Relaxed structures: Rh(111) on LaScO3(001) (orthorhombic perovskite structure)

The metal film is strained to fit the substrate, and the learned potential PET-MAD placed it. DFT then relaxed the substrate's upper half and the film's two nearest planes, with the rest of the film rigid.

The substrate's slab alone (16 La, 48 O and 16 Sc atoms), relaxed in r2SCAN+rVV10:
80
Lattice="0 8.0714 0 -11.5515 0 0 0 0 29.7021" pbc="T T F"
O -7.838 4.114 5.5
O -2.062 4.114 5.5
O -7.838 8.003 5.502
O -2.063 8.003 5.502
O -11.281 2.022 5.806
O -5.505 2.022 5.806
La -8.867 2.023 6.149
La -3.091 2.023 6.149
La -8.854 6.058 6.321
La -3.079 6.058 6.321
Sc -6.022 0.083 6.372
Sc -0.246 0.083 6.372
Sc -6.022 3.96 6.371
Sc -0.246 3.96 6.371
O -11.402 6.058 6.53
O -5.627 6.058 6.53
O -9.921 0.295 7.516
O -4.145 0.295 7.516
O -9.921 3.757 7.514
O -4.145 3.757 7.514
O -6.885 0.357 8.128
O -1.109 0.357 8.128
O -6.886 3.684 8.126
O -1.11 3.684 8.126
O -8.427 6.056 8.607
O -2.651 6.056 8.607
La -11.298 2.021 9.157
La -5.522 2.021 9.157
Sc -8.675 4.042 9.165
Sc -2.899 4.042 9.165
La -5.967 6.056 9.18
La -0.192 6.056 9.18
Sc -8.675 8.07 9.166
Sc -2.899 8.07 9.166
O -8.848 2.02 9.693
O -3.073 2.02 9.693
O -10.371 4.453 10.339
O -4.596 4.453 10.339
O -10.371 7.654 10.339
O -4.596 7.654 10.339
O -7.475 4.5 10.844
O -1.699 4.5 10.844
O -7.476 7.611 10.845
O -1.7 7.611 10.845
O -5.98 2.019 11.5
O -0.204 2.019 11.5
Sc -5.795 4.046 12.024
Sc -0.02 4.046 12.024
La -8.857 6.056 12.012
La -3.081 6.056 12.012
Sc -5.795 8.064 12.024
Sc -0.02 8.064 12.024
La -8.422 2.02 12.051
La -2.646 2.02 12.051
O -11.313 6.055 12.599
O -5.537 6.055 12.599
O -9.79 0.365 13.073
O -4.014 0.365 13.073
O -9.79 3.674 13.074
O -4.014 3.674 13.074
O -7.053 0.292 13.664
O -1.277 0.292 13.664
O -7.054 3.746 13.662
O -1.278 3.746 13.662
O -8.521 6.055 14.688
O -2.745 6.055 14.688
Sc -8.921 0.08 14.826
Sc -3.146 0.08 14.826
Sc -8.922 3.959 14.826
Sc -3.146 3.959 14.826
La -5.974 6.056 14.879
La -0.198 6.056 14.879
La -5.985 2.02 15.023
La -0.209 2.019 15.023
O -8.398 2.02 15.382
O -2.622 2.02 15.382
O -10.74 4.107 15.689
O -4.965 4.107 15.689
O -10.74 8.003 15.69
O -4.964 8.003 15.69

The strained film alone (60 Rh atoms), relaxed in r2SCAN+rVV10:
60
Lattice="0 8.0714 0 -11.5515 0 0 0 0 29.7021" pbc="T T F"
Rh -1.744 0.31 18.027
Rh -8.675 0.848 18.027
Rh -4.054 1.386 18.027
Rh -10.985 1.924 18.027
Rh -6.365 2.462 18.027
Rh -1.744 3 18.027
Rh -8.675 3.538 18.027
Rh -4.054 4.076 18.027
Rh -10.985 4.614 18.027
Rh -6.365 5.152 18.027
Rh -1.744 5.691 18.027
Rh -8.675 6.229 18.027
Rh -4.054 6.767 18.027
Rh -10.985 7.305 18.027
Rh -6.365 7.843 18.027
Rh -3.28 0.048 20.185
Rh -10.211 0.586 20.185
Rh -5.59 1.124 20.185
Rh -0.97 1.662 20.185
Rh -7.901 2.2 20.185
Rh -3.28 2.738 20.185
Rh -10.211 3.276 20.185
Rh -5.59 3.814 20.185
Rh -0.97 4.352 20.185
Rh -7.901 4.891 20.185
Rh -3.28 5.428 20.185
Rh -10.211 5.967 20.185
Rh -5.59 6.505 20.185
Rh -0.97 7.043 20.185
Rh -7.901 7.581 20.185
Rh -0.191 0.331 22.331
Rh -7.122 0.869 22.331
Rh -2.501 1.407 22.331
Rh -9.432 1.945 22.331
Rh -4.811 2.483 22.331
Rh -0.191 3.021 22.331
Rh -7.122 3.559 22.331
Rh -2.501 4.097 22.331
Rh -9.432 4.635 22.331
Rh -4.811 5.173 22.331
Rh -0.191 5.712 22.331
Rh -7.122 6.25 22.331
Rh -2.501 6.788 22.331
Rh -9.432 7.326 22.331
Rh -4.811 7.864 22.331
Rh -1.731 0.151 24.519
Rh -8.662 0.69 24.519
Rh -4.041 1.228 24.519
Rh -10.972 1.766 24.519
Rh -6.352 2.304 24.519
Rh -1.731 2.842 24.519
Rh -8.662 3.38 24.519
Rh -4.041 3.918 24.519
Rh -10.972 4.456 24.519
Rh -6.352 4.994 24.519
Rh -1.731 5.532 24.519
Rh -8.662 6.07 24.519
Rh -4.041 6.609 24.519
Rh -10.972 7.147 24.519
Rh -6.352 7.685 24.519
